Relaxed point defects in HgCd5S12Li12 (Cmm2)

Each is one defect in a periodic cell, named by the atoms that it adds and removes. Nearby atoms may have rearranged, and its site needn't be the most stable one. Unless it was free, the lattice is the bulk crystal's, which may come from another functional.

Cd in place of one S atom (Cd21Hg4Li48S47, charge +2), loosely relaxed in r2SCAN+rVV10:
120
Lattice="8.0756 -8.1269 0 -8.0756 -8.1269 0 0 0 -17.5679" pbc="T T T"
Hg -7.221 -8.129 -17.551
S 2.021 -12.076 -16.209
S 2.022 -4.176 -16.209
S -1.975 -12.169 -16.088
S 2.131 -8.127 -16.103
S -1.975 -4.084 -16.088
S -1.949 -8.128 -16.04
S 6.051 -8.128 -16.023
Cd -7.661 -8.127 -14.912
Cd -1.997 -10.168 -14.571
Cd 5.787 -10.209 -14.63
Cd 1.965 -10.109 -14.583
Cd -1.997 -6.086 -14.571
Cd 1.965 -6.142 -14.584
Cd 5.786 -6.044 -14.631
Cd 2.144 -13.811 -14.523
Cd 2.145 -2.439 -14.528
S -0.008 -14.313 -13.141
S -0.007 -1.941 -13.142
S -0.009 -10.199 -12.998
S 3.951 -10.196 -12.957
S -4.04 -10.126 -13.02
S -4.04 -6.129 -13.018
S -0.009 -6.056 -12.998
S 3.951 -6.06 -12.956
Li -0.003 -8.128 -11.853
Li -4.058 -12.155 -11.788
Li -0.015 -12.243 -11.825
Li -4.046 -8.128 -11.782
Li 3.959 -8.128 -11.823
Li -4.057 -4.1 -11.787
Li -0.015 -4.012 -11.826
Li 8.056 -8.128 -11.696
Li -6.038 -10.119 -11.453
Li 5.937 -10.139 -11.461
Li -6.038 -6.137 -11.451
Li 5.936 -6.116 -11.46
Li -1.974 -10.17 -11.44
Li 1.963 -10.183 -11.418
Li -1.974 -6.085 -11.44
Li 1.964 -6.072 -11.418
S -2.026 -12.216 -10.341
S 1.989 -12.238 -10.328
S -6.08 -8.128 -10.292
S -2.035 -8.128 -10.334
S 1.988 -8.128 -10.316
S 6.04 -8.128 -10.323
S -2.026 -4.038 -10.341
S 1.989 -4.017 -10.328
Cd -0.022 -12.199 -8.724
Cd 4.021 -12.184 -8.739
Cd -4.03 -8.127 -8.723
Cd -0.024 -8.128 -8.73
Cd 4.005 -8.127 -8.731
Cd 8.042 -8.128 -8.695
Cd -0.022 -4.055 -8.724
Cd 4.021 -4.07 -8.739
S -0.02 -14.221 -7.156
S -4.04 -10.167 -7.177
S -0.013 -10.162 -7.174
S 4.027 -10.16 -7.175
S -4.04 -6.088 -7.177
S -0.012 -6.093 -7.174
S 4.028 -6.094 -7.175
S -0.02 -2.034 -7.156
Li 2.011 -14.219 -5.897
Li -2.026 -10.164 -5.885
Li 2.008 -10.159 -5.884
Li 6.041 -10.156 -5.867
Li -2.026 -6.09 -5.885
Li 2.008 -6.096 -5.884
Li 6.041 -6.098 -5.867
Li 2.011 -2.036 -5.897
Li -0.007 -12.188 -5.756
Li 4.038 -12.187 -5.76
Li -4.053 -8.127 -5.787
Li -0.015 -8.127 -5.761
Li 4.022 -8.127 -5.767
Li -0.007 -4.067 -5.756
Li 4.038 -4.067 -5.76
Li 8.054 -8.128 -5.744
S -2.017 -12.203 -4.389
S 2.023 -12.19 -4.407
S -6.079 -8.127 -4.425
S -2.041 -8.127 -4.411
S 1.996 -8.127 -4.403
S 6.046 -8.127 -4.401
S -2.017 -4.051 -4.389
S 2.023 -4.065 -4.407
Li 0.019 -12.221 -3.068
Li 4.038 -12.162 -3.062
Li -4.082 -8.127 -3.141
Li 4.021 -8.127 -3.101
Li 4.038 -4.093 -3.062
Li 0.019 -4.034 -3.069
Li 1.996 -14.224 -2.991
Li -2.037 -10.172 -2.982
Li -0.031 -8.127 -3.047
Li 8.055 -8.127 -3.015
Li -2.037 -6.083 -2.982
Li 1.996 -2.031 -2.991
Li 1.988 -10.157 -2.95
Li 6.073 -10.128 -2.927
Li 1.988 -6.098 -2.95
Li 6.074 -6.126 -2.926
S -4.075 -10.136 -1.656
S 4.03 -10.135 -1.667
S -4.075 -6.118 -1.657
S 4.03 -6.119 -1.667
S 0.04 -14.269 -1.61
S -0.045 -10.177 -1.646
S -0.045 -6.077 -1.646
S 0.04 -1.987 -1.61
Cd -3.578 -8.128 -0.27
Hg -3.93 -12.217 -0.115
Cd -0.023 -12.229 -0.12
Hg 0.164 -8.127 -0.092
Cd 4.133 -8.127 -0.109
Hg -3.929 -4.037 -0.115
Cd -0.022 -4.025 -0.12

Cd in place of one S atom (Cd21Hg4Li48S47, charge +4), relaxed in r2SCAN+rVV10:
120
Lattice="8.0756 -8.1269 0 -8.0756 -8.1269 0 0 0 -17.5679" pbc="T T T"
Cd -3.902 -7.821 -17.533
Hg 4.142 -4.596 -17.386
Hg -0.072 -15.69 -17.241
S 1.971 -4.009 -16.201
S 1.96 -12.207 -16.129
S -5.989 -8.149 -16.122
S -1.945 -8.103 -16.067
S 2.071 -8.101 -16.109
S -2.071 -4.071 -16.068
S -1.961 -12.179 -16.045
S 5.945 -8.095 -16.044
Cd 2.041 -14.183 -14.56
Cd 2.017 -10.155 -14.616
Cd -2.026 -10.12 -14.56
Cd 2.004 -6.07 -14.596
Cd -2.018 -2.036 -14.571
Cd -2.039 -14.198 -14.503
Cd -2.009 -6.09 -14.537
Cd 2.021 -2.062 -14.516
S 0.015 -10.157 -13.052
S 4.021 -10.153 -13.054
S 0.023 -14.259 -13.034
S -4.039 -10.155 -13.02
S -4.048 -6.122 -13.018
S 0.03 -6.022 -13.026
S 3.99 -6.017 -13.023
S -0.004 -2.018 -13.031
Li 0.043 -12.204 -11.905
Li 4.002 -12.195 -11.899
Li -4.004 -8.14 -11.853
Li 0.058 -8.095 -11.923
Li 3.978 -8.092 -11.921
Li -4.025 -12.147 -11.809
Li 8.045 -8.139 -11.846
Li -0.013 -4.017 -11.823
Li -6.059 -10.142 -11.557
Li -2.03 -14.207 -11.522
Li -1.955 -10.152 -11.503
Li 2.018 -10.156 -11.477
Li 5.997 -10.145 -11.511
Li -2.003 -6.075 -11.527
Li -6.053 -6.153 -11.441
Li 2.013 -6.004 -11.414
S -1.976 -12.189 -10.376
S -1.951 -8.103 -10.401
S 2.017 -8.096 -10.362
S 5.987 -8.105 -10.396
S -2.055 -4.054 -10.378
S 2.02 -12.215 -10.344
S -6.067 -8.192 -10.234
S 2.019 -3.95 -10.202
Cd -3.885 -12.287 -8.756
Cd 0.014 -12.131 -8.795
Cd 4.031 -12.118 -8.799
Cd 0.032 -8.12 -8.781
Cd 4 -8.115 -8.781
Cd -3.888 -7.998 -8.838
Cd 7.91 -8.002 -8.814
Cd -0.151 -4.152 -8.754
Li -6.058 -10.127 -8.604
S -4.068 -10.107 -7.28
S 0.037 -1.976 -7.262
S -0.052 -14.193 -7.16
S 0.002 -10.151 -7.19
S 4.036 -10.145 -7.187
S -3.994 -6.062 -7.179
S 0.013 -6.106 -7.167
S 4.034 -6.108 -7.158
Li 2.018 -13.808 -6.258
Li -2.045 -10.179 -5.989
Li -3.848 -8.135 -5.994
Li -1.991 -2.056 -5.992
Li -2.066 -14.169 -5.888
Li 2.017 -10.15 -5.915
Li 7.922 -8.138 -5.929
Li 2.021 -6.209 -5.939
Li -1.973 -6.042 -5.909
Li -0.072 -12.135 -5.789
Li -0.009 -8.147 -5.798
Li 4.054 -8.148 -5.797
Li -3.981 -4.008 -5.786
Li 0.13 -3.953 -5.831
Li 3.912 -3.942 -5.82
S -2.057 -8.137 -4.459
S -1.972 -4.048 -4.474
S -2.081 -12.154 -4.444
S 2.009 -12.219 -4.436
S 2.018 -8.159 -4.424
S 6.108 -8.143 -4.409
S 2.026 -4.229 -4.369
Li -2.037 -14.168 -3.06
Li -0.065 -12.116 -3.136
Li -0.023 -8.163 -3.085
Li 4.048 -8.191 -3.13
Li -0.072 -4.218 -3.081
Li -3.98 -4.037 -3.108
Li -2.005 -2.118 -3.05
Li -2.051 -10.171 -3.027
Li 2.01 -10.164 -2.979
Li -2.01 -6.07 -3.049
Li 4.103 -4.161 -3.003
Li -3.733 -8.07 -2.862
Li 2.003 -6.211 -2.909
Cd 1.974 -2.267 -2.928
Li 2.001 -13.846 -2.676
Li 7.572 -8.128 -2.577
S -0.051 -14.156 -1.67
S -0.041 -10.164 -1.722
S 4.068 -10.171 -1.733
S -0.042 -6.17 -1.7
S 4.064 -6.184 -1.705
S -4.014 -6.049 -1.723
S -4.06 -10.044 -1.573
S -0.046 -2.063 -1.52
Cd -0.032 -12.062 -0.077
Cd 4.022 -8.228 -0.112
Hg 3.996 -12.033 0
Li -6.077 -10.1 -0.031
Hg 0.069 -8.218 -0.032
Cd -0.145 -4.345 -0.02

Cd in place of one S atom (Cd21Hg4Li48S47, charge -2), loosely relaxed in r2SCAN+rVV10:
120
Lattice="8.0756 -8.1269 0 -8.0756 -8.1269 0 0 0 -17.5679" pbc="T T T"
Hg 0.144 -8.16 -17.541
S -1.95 -8.123 -16.202
S -1.961 -12.137 -16.121
S -1.995 -4.052 -16.124
S 2.021 -12.531 -15.957
S 2.182 -8.167 -16.015
S 2.023 -3.865 -16.015
S 5.945 -8.097 -15.921
Cd -5.111 -6.936 -15.226
Cd -5.695 -9.712 -14.817
Cd -7.783 -7.961 -14.806
Cd 2.03 -10.345 -14.662
Cd -1.976 -6.114 -14.652
Cd 5.917 -10.231 -14.556
Cd -1.988 -10.082 -14.635
Cd 1.996 -6.023 -14.644
Cd 5.797 -5.95 -14.569
S -0.206 -14.266 -12.976
S -3.955 -10.202 -12.965
S 0.014 -10.188 -13.031
S -3.966 -6.099 -12.979
S 0.002 -6.094 -13.018
S 3.95 -10.204 -12.938
S 3.906 -6.068 -12.91
S -0.146 -2.031 -12.926
Li -0.051 -12.228 -11.879
Li 0.003 -8.145 -11.889
Li 1.964 -14.257 -11.753
Li -4.004 -8.141 -11.848
Li 3.973 -8.146 -11.844
Li -4.064 -4.107 -11.816
Li -0.06 -4.065 -11.84
Li 4.002 -4.051 -11.771
Li 7.937 -8.138 -11.726
Li 1.959 -2.014 -11.606
Li -1.995 -10.182 -11.494
Li 1.972 -10.203 -11.472
Li -2.023 -6.12 -11.511
Li 5.979 -6.122 -11.456
Li 6 -10.182 -11.435
Li 1.949 -6.075 -11.447
S -6.093 -8.108 -10.368
S 1.97 -12.275 -10.346
S -2.047 -12.201 -10.281
S -2.023 -8.147 -10.309
S 1.966 -8.143 -10.309
S -2.058 -4.107 -10.274
S 1.974 -4.016 -10.301
S 5.985 -8.143 -10.242
Cd 3.968 -12.209 -8.753
Cd -4.086 -8.117 -8.781
Cd -0.001 -16.24 -8.738
Cd -0.012 -12.206 -8.741
Cd -0.036 -8.119 -8.731
Cd 3.96 -8.121 -8.723
Cd -0.037 -4.041 -8.726
Cd 3.995 -4.046 -8.734
S -0.007 -10.157 -7.17
S 4.011 -10.165 -7.176
S -4.06 -10.132 -7.174
S -4.06 -6.11 -7.17
S -0.001 -6.091 -7.16
S 4.013 -6.086 -7.163
S -0.004 -2.01 -7.15
S -0.01 -14.225 -7.144
Li 2.009 -10.152 -5.869
Li -2.034 -10.141 -5.879
Li 6.04 -10.148 -5.879
Li -2.03 -6.095 -5.881
Li 2.011 -6.089 -5.856
Li 6.036 -6.088 -5.867
Li 2.01 -14.223 -5.846
Li -4.052 -12.173 -5.768
Li -0.01 -12.18 -5.765
Li 4.03 -12.192 -5.777
Li -6.063 -10.137 -5.846
Li 0.005 -4.05 -5.763
Li -4.05 -8.12 -5.74
Li -0.002 -8.122 -5.729
Li 4.023 -8.126 -5.746
Li 8.063 -8.118 -5.678
S -2.047 -12.152 -4.459
S 2.029 -12.15 -4.458
S -2.024 -4.065 -4.476
S -6.063 -8.118 -4.391
S -2.005 -8.121 -4.408
S 2.012 -8.118 -4.403
S 6.027 -8.117 -4.409
S 2.034 -4.074 -4.44
Li -0.004 -12.15 -3.096
Li 4.054 -12.171 -3.06
Li 0.007 -4.078 -3.084
Li -2.042 -14.168 -2.967
Li -4.038 -12.155 -3.027
Li -4.036 -8.095 -3.034
Li 0.01 -8.123 -2.952
Li 4.031 -8.117 -3.04
Li -2.027 -2.053 -2.963
Li 2.002 -14.168 -2.939
Li 2.025 -10.16 -2.931
Li -1.99 -10.149 -2.912
Li -1.964 -6.068 -2.947
Li 2.02 -6.075 -2.924
Li 2.002 -2.039 -2.928
Li 8.04 -8.111 -2.838
S -0.053 -14.082 -1.802
S -3.985 -6.041 -1.77
S -0.039 -2.142 -1.778
S -4.014 -10.125 -1.678
S 0.042 -10.195 -1.635
S 4.04 -10.141 -1.649
S 0.041 -6.065 -1.627
S 4.032 -6.085 -1.643
Cd 0.105 -12.301 -0.058
Cd 4.135 -8.122 -0.076
Cd 0.037 -3.966 -0.074
Hg 3.948 -12.245 -0.031
Hg -4.04 -12.129 -0.032
Hg -7.107 -8.114 -0.029
Cd -4.25 -8.055 -0.008

Cd in place of one S atom (Cd21Hg4Li48S47, charge -4), loosely relaxed in r2SCAN+rVV10:
120
Lattice="8.0756 -8.1269 0 -8.0756 -8.1269 0 0 0 -17.5679" pbc="T T T"
Hg 3.818 -12.278 -17.564
Hg 3.819 -3.977 -17.563
Hg -6.979 -8.125 -17.184
Hg 0.363 -8.127 -16.817
S 1.76 -11.875 -16.213
S 6.724 -8.123 -16.242
S 1.76 -4.386 -16.215
S -2.165 -12.269 -16.088
S -2.167 -3.996 -16.089
S -2.602 -8.121 -15.975
S 3.592 -8.12 -15.556
Cd 1.52 -14.155 -15.087
Cd 1.518 -2.1 -15.09
Cd 5.855 -9.954 -14.672
Cd 1.965 -9.853 -14.721
Cd 1.969 -6.397 -14.721
Cd 5.857 -6.299 -14.67
Cd -2.072 -10.225 -14.629
Cd -4.925 -8.128 -14.601
Cd -2.076 -6.03 -14.626
S -0.197 -14.149 -12.994
S -0.004 -10.106 -13.048
S -0.006 -6.146 -13.049
S -0.197 -2.103 -12.994
S 3.996 -10.242 -12.894
S 3.996 -6.01 -12.896
S -3.898 -10.129 -12.817
S -3.897 -6.123 -12.821
Li 7.987 -8.126 -11.992
Li -0.059 -12.155 -11.888
Li 4.039 -8.126 -11.917
Li -0.06 -4.097 -11.888
Li -4.016 -12.142 -11.779
Li -0.029 -8.126 -11.83
Li -4.016 -4.111 -11.78
Li 1.972 -14.243 -11.746
Li -3.929 -8.125 -11.681
Li 1.97 -2.01 -11.745
Li 2.009 -10.186 -11.542
Li 6.002 -10.198 -11.483
Li 2.01 -6.066 -11.543
Li 6.002 -6.054 -11.483
Li -1.981 -10.135 -11.428
Li -1.983 -6.117 -11.428
S 1.979 -12.24 -10.356
S -6.088 -8.126 -10.397
S 2.003 -8.126 -10.353
S 1.977 -4.013 -10.355
S 6.053 -8.126 -10.32
S -2.01 -12.171 -10.238
S -1.964 -8.126 -10.2
S -2.009 -4.081 -10.238
Cd 3.989 -12.206 -8.768
Cd -8.06 -8.127 -8.782
Cd -4.103 -8.127 -8.776
Cd 4.032 -8.127 -8.794
Cd 3.99 -4.048 -8.767
Cd 0.021 -12.211 -8.722
Cd 0.073 -8.128 -8.693
Cd 0.02 -4.042 -8.722
S 0.014 -14.251 -7.155
S 4 -10.15 -7.203
S -4.086 -10.143 -7.18
S -4.087 -6.111 -7.18
S 4.001 -6.103 -7.203
S 0.014 -2.002 -7.154
S 0.017 -10.162 -7.141
S 0.018 -6.092 -7.141
Li -2.043 -10.151 -5.919
Li 6.036 -10.145 -5.921
Li -2.043 -6.102 -5.92
Li 6.036 -6.109 -5.921
Li 0.009 -12.2 -5.767
Li 4.014 -12.188 -5.802
Li 2.018 -10.148 -5.837
Li -4.08 -8.127 -5.757
Li 4.008 -8.127 -5.774
Li -6.067 -6.105 -5.822
Li 2.019 -6.106 -5.837
Li 0.009 -4.054 -5.767
Li 4.015 -4.066 -5.802
Li 2.009 -2.021 -5.822
Li -0.013 -8.127 -5.685
Li 8.07 -8.127 -5.668
S -2.046 -12.187 -4.539
S 2.039 -12.171 -4.466
S -2.058 -8.127 -4.465
S 6.023 -8.127 -4.458
S -2.046 -4.067 -4.539
S 2.039 -4.083 -4.466
S -6.068 -8.126 -4.379
S 2.001 -8.127 -4.424
Li -0.013 -12.146 -3.099
Li 4.062 -12.149 -3.071
Li -4.035 -8.127 -3.069
Li 4.003 -8.126 -3.082
Li -0.013 -4.108 -3.099
Li 4.062 -4.104 -3.07
Li -2.012 -14.189 -3.027
Li -1.998 -10.185 -3.013
Li -1.998 -6.07 -3.014
Li -2.012 -2.064 -3.028
Li 1.976 -14.162 -2.91
Li 1.986 -10.143 -2.885
Li 1.987 -6.111 -2.885
Li 1.976 -2.092 -2.91
Li -0.064 -8.127 -2.837
Li 8.059 -8.127 -2.733
S -0.066 -14.098 -1.778
S -4.001 -10.227 -1.762
S -0.055 -10.177 -1.758
S -0.055 -6.077 -1.758
S -4 -6.027 -1.762
S -0.066 -2.156 -1.778
S 4.074 -10.144 -1.718
S 4.073 -6.11 -1.717
Cd 4.704 -8.126 -0.269
Cd -0.255 -12.148 -0.198
Cd -4.404 -8.128 -0.226
Cd -0.255 -4.107 -0.199

Cd in place of one S atom (Cd21Hg4Li48S47, charge +1, atomic moments summing to 0.6 μB), loosely relaxed in r2SCAN+rVV10:
120
Lattice="8.0756 -8.1269 0 -8.0756 -8.1269 0 0 0 -17.5679" pbc="T T T"
S 2.007 -12.155 -16.155
S 2.007 -4.098 -16.154
S -1.989 -12.169 -16.085
S -2.102 -8.128 -16.112
S 2.093 -8.127 -16.128
S 6.138 -8.128 -16.056
S -1.988 -4.084 -16.085
Cd -7.652 -8.127 -15
Cd 2.138 -14.02 -14.562
Cd 5.831 -10.207 -14.615
Cd -2.012 -10.138 -14.601
Cd 1.976 -10.133 -14.607
Cd -2.012 -6.117 -14.601
Cd 1.975 -6.121 -14.607
Cd 5.831 -6.048 -14.616
Cd 2.137 -2.233 -14.563
S -0.048 -14.273 -13.078
S -0.048 -1.982 -13.078
S -0.019 -10.176 -13.019
S 3.954 -10.183 -12.962
S -4.031 -10.139 -13.001
S -4.03 -6.116 -13
S -0.019 -6.079 -13.018
S 3.954 -6.072 -12.961
Li -0.01 -8.128 -11.852
Li -0.026 -12.215 -11.84
Li 4.012 -12.214 -11.796
Li -4.051 -8.128 -11.792
Li 3.974 -8.128 -11.818
Li -0.026 -4.04 -11.84
Li 4.011 -4.041 -11.796
Li 8.038 -8.127 -11.728
Li -1.994 -10.164 -11.46
Li -6.069 -10.132 -11.467
Li 5.971 -10.147 -11.466
Li -6.068 -6.123 -11.466
Li -1.994 -6.091 -11.46
Li 5.971 -6.108 -11.466
Li 1.964 -10.174 -11.445
Li 1.964 -6.081 -11.445
S -2.034 -12.202 -10.328
S 1.984 -12.222 -10.324
S -6.084 -8.127 -10.3
S -2.036 -8.127 -10.325
S 1.985 -8.128 -10.315
S 6.032 -8.127 -10.31
S -2.034 -4.052 -10.328
S 1.984 -4.033 -10.324
Cd -0.025 -12.201 -8.726
Cd 4.014 -12.188 -8.738
Cd -4.043 -8.127 -8.728
Cd -0.026 -8.128 -8.73
Cd 4.001 -8.127 -8.731
Cd 8.044 -8.127 -8.702
Cd -0.025 -4.054 -8.726
Cd 4.013 -4.067 -8.738
S -0.012 -14.222 -7.155
S -4.045 -10.163 -7.174
S -0.01 -10.161 -7.173
S 4.029 -10.159 -7.174
S -4.045 -6.092 -7.173
S -0.009 -6.094 -7.173
S 4.029 -6.095 -7.174
S -0.012 -2.032 -7.155
Li 2.013 -14.221 -5.876
Li -2.025 -10.164 -5.882
Li 2.011 -10.158 -5.878
Li 6.046 -10.155 -5.866
Li -2.025 -6.091 -5.882
Li 2.011 -6.097 -5.878
Li 6.046 -6.1 -5.866
Li 2.013 -2.034 -5.876
Li -0.002 -12.186 -5.754
Li -4.049 -8.127 -5.767
Li -0.007 -8.127 -5.754
Li 4.027 -8.127 -5.759
Li -4.036 -4.06 -5.76
Li -0.002 -4.068 -5.754
Li 4.04 -4.068 -5.76
Li 8.065 -8.127 -5.72
S -2.014 -12.201 -4.408
S 2.028 -12.176 -4.419
S -6.066 -8.127 -4.403
S -2.02 -8.127 -4.418
S 2.004 -8.127 -4.403
S 6.047 -8.127 -4.402
S -2.014 -4.054 -4.408
S 2.028 -4.079 -4.419
Li 0.023 -12.234 -3.059
Li 4.046 -12.164 -3.059
Li -4.042 -8.127 -3.106
Li 4.029 -8.127 -3.083
Li 4.046 -4.091 -3.059
Li 0.023 -4.021 -3.059
Li 2.01 -14.202 -2.968
Li -1.995 -10.173 -2.976
Li -0.014 -8.127 -3.023
Li 8.047 -8.127 -2.959
Li -1.995 -6.081 -2.976
Li 2.01 -2.053 -2.968
Li -1.998 -14.241 -2.925
Li 2.005 -10.156 -2.936
Li 2.005 -6.098 -2.936
Li -1.998 -2.014 -2.925
S -4.014 -10.163 -1.701
S 4.041 -10.133 -1.652
S -4.014 -6.091 -1.701
S 4.042 -6.121 -1.652
S 0.024 -14.232 -1.637
S -0.011 -10.181 -1.636
S -0.011 -6.074 -1.637
S 0.024 -2.022 -1.637
Hg -3.974 -12.186 -0.101
Cd -0.026 -12.243 -0.104
Hg -6.797 -8.128 -0.143
Cd -4.003 -8.127 -0.14
Hg 0.026 -8.127 -0.062
Cd 4.139 -8.127 -0.088
Hg -3.974 -4.068 -0.101
Cd -0.025 -4.012 -0.104

Cd in place of one S atom (Cd21Hg4Li48S47, charge +3, atomic moments summing to 0.4 μB), loosely relaxed in r2SCAN+rVV10:
120
Lattice="8.0756 -8.1269 0 -8.0756 -8.1269 0 0 0 -17.5679" pbc="T T T"
Hg -0.094 -15.85 -17.373
Hg 4.142 -4.473 -17.448
S -5.997 -8.177 -16.175
S 1.967 -4.003 -16.203
S -1.955 -12.182 -16.055
S 1.971 -12.219 -16.107
S -1.955 -8.11 -16.065
S 2.059 -8.107 -16.091
S -2.067 -4.072 -16.075
S 5.958 -8.111 -16.049
Cd 2.016 -10.165 -14.61
Cd -2.025 -10.13 -14.565
Cd -6.041 -6.119 -14.599
Cd -2.016 -6.09 -14.555
Cd 2.003 -6.054 -14.613
Cd -2.02 -2.046 -14.572
Cd 6.043 -6.08 -14.531
Cd 2.018 -2.045 -14.547
S 0.025 -14.267 -13.036
S -4.044 -10.155 -13.017
S 0.012 -10.158 -13.036
S 4.022 -10.156 -13.036
S -4.057 -6.132 -13.023
S 0.024 -6.026 -13.026
S 3.996 -6.02 -13.027
S 0 -2.019 -13.024
Li 0.042 -12.213 -11.901
Li 3.995 -12.205 -11.895
Li 0.054 -8.094 -11.915
Li 3.979 -8.091 -11.915
Li -4.027 -12.15 -11.809
Li -4.009 -8.143 -11.839
Li 8.045 -8.142 -11.832
Li -0.015 -4.021 -11.818
Li -6.059 -10.143 -11.555
Li -1.961 -10.154 -11.497
Li 2.016 -10.159 -11.468
Li 5.998 -10.148 -11.501
Li -2.01 -6.08 -11.537
Li 6.047 -6.084 -11.534
Li -6.056 -6.159 -11.446
Li 2.012 -6.008 -11.425
S -1.973 -12.198 -10.368
S -1.954 -8.103 -10.388
S 2.017 -8.095 -10.353
S 5.99 -8.102 -10.384
S -2.064 -4.064 -10.368
S 2.017 -12.222 -10.333
S -6.064 -8.193 -10.215
S 2.017 -3.958 -10.201
Cd 0.014 -12.156 -8.77
Cd 4.023 -12.148 -8.772
Cd 0.031 -8.12 -8.764
Cd 4 -8.12 -8.764
Cd -3.877 -8.011 -8.798
Cd 7.905 -8.012 -8.781
Cd -3.886 -12.296 -8.744
Cd -0.154 -4.16 -8.743
Li -6.058 -10.138 -8.588
S -4.058 -10.126 -7.282
S 0.025 -1.994 -7.267
S -0.004 -10.156 -7.183
S 4.04 -10.154 -7.18
S 0.008 -6.11 -7.154
S -0.041 -14.207 -7.135
S -4.004 -6.077 -7.149
S 4.034 -6.114 -7.149
Li 2.017 -13.848 -6.188
Li -2.05 -10.166 -5.954
Li -1.987 -2.041 -5.953
Li 2.016 -10.152 -5.904
Li -3.986 -8.185 -5.888
Li 2.02 -6.151 -5.891
Li -1.983 -6.061 -5.875
Li 6.018 -6.064 -5.86
Li -0.08 -12.138 -5.767
Li -0.011 -8.145 -5.778
Li 4.049 -8.147 -5.781
Li -3.971 -4.01 -5.761
Li 0.135 -3.948 -5.794
Li 3.906 -3.942 -5.784
Li -0.026 -0.061 -5.828
S -2.09 -12.156 -4.422
S 2.011 -12.214 -4.427
S 2.016 -8.152 -4.415
S -2.065 -8.138 -4.449
S 6.104 -8.141 -4.414
S -1.963 -4.037 -4.443
S 2.025 -4.164 -4.342
Cd -6.091 -9.915 -3.395
Li -0.061 -12.124 -3.116
Li -0.029 -8.155 -3.069
Li 4.051 -8.182 -3.113
Li -3.984 -4.037 -3.08
Li -2.051 -14.177 -3.021
Li -2.069 -10.165 -2.98
Li 2.009 -10.16 -2.959
Li -2.005 -6.066 -3.022
Li 0.008 -4.116 -3.044
Li 4.018 -4.09 -2.975
Li -1.987 -2.084 -2.987
Li -3.85 -8.08 -2.934
Li 2.001 -6.166 -2.912
Li 2.008 -13.981 -2.772
Li 7.786 -8.115 -2.758
S -0.042 -14.161 -1.681
S -0.037 -10.163 -1.701
S 4.058 -10.167 -1.707
S 4.049 -6.171 -1.689
S -4.018 -6.063 -1.709
S -0.036 -6.148 -1.688
S -4.105 -10.087 -1.617
S 0.029 -2.045 -1.589
Li 2.011 -2.025 -0.189
Cd -0.006 -12.096 -0.083
Cd 4.016 -8.205 -0.101
Cd -0.146 -4.249 -0.067
Hg 3.989 -12.095 -0.021
Hg 0.063 -8.175 -0.038
Cd -3.886 -7.944 -0.04
